Relaxed surfaces of Cs3NaO8 (I-42m)

Miller indices refer to the conventional cell with roughly a = 7.9 Å, c = 8.8 Å. A slab's termination, or an adsorbate's site, needn't be the most stable one. Unless it was free, the lattice is the bulk crystal's, which may come from another functional.

A (112) slab (12 Cs, 4 Na and 32 O atoms, net moment 4.1 μB), relaxed in r2SCAN+rVV10 with the first 24 atoms held:
48
Lattice="6.8359 0 0 0 11.0348 0 0 0 27.7574" pbc="T T F"
O 4.338 5.517 11.447
Cs 2.07 0 11.712
Cs 5.488 2.759 11.712
Na 2.07 5.517 11.712
Cs 5.488 8.276 11.712
O 1.76 2.991 12.136
O 1.76 8.044 12.136
O 6.089 0 12.728
O 4.421 5.517 12.779
O 1.154 3.843 12.964
O 1.154 7.191 12.964
O 4.795 0 13.053
O 1.955 0 14.705
Na 6.524 0 14.969
Cs 3.106 2.759 14.969
Cs 6.524 5.517 14.969
Cs 3.106 8.276 14.969
O 6.213 2.527 15.394
O 6.213 8.508 15.394
O 2.038 0 16.036
O 3.706 5.517 15.986
O 5.607 1.674 16.222
O 5.607 9.361 16.222
O 2.412 5.517 16.31
O 5.044 2.543 7.788
O 0.469 10.895 8.114
Na 5.035 0.286 8.371
O 4.374 9.041 8.61
Cs 1.27 2.785 8.731
Cs 4.69 5.455 8.657
O 4.34 2.442 8.936
Cs 1.405 8.199 8.884
O 1.969 5.435 9.386
O 0.243 10.944 9.439
O 3.824 9.803 9.575
O 0.591 5.457 9.718
O 6.324 5.603 17.916
O 3.464 8.183 18.035
O 4.085 3.297 18.097
Cs 0.635 2.889 18.229
Cs 4.091 0.048 18.31
Na 4.054 5.972 18.257
Cs 0.519 8.397 18.42
O 4.329 8.157 19.044
O 3.452 3.853 19.072
O 6.657 5.576 19.182
O 1.316 0.159 19.433
O 0.025 0.192 19.45
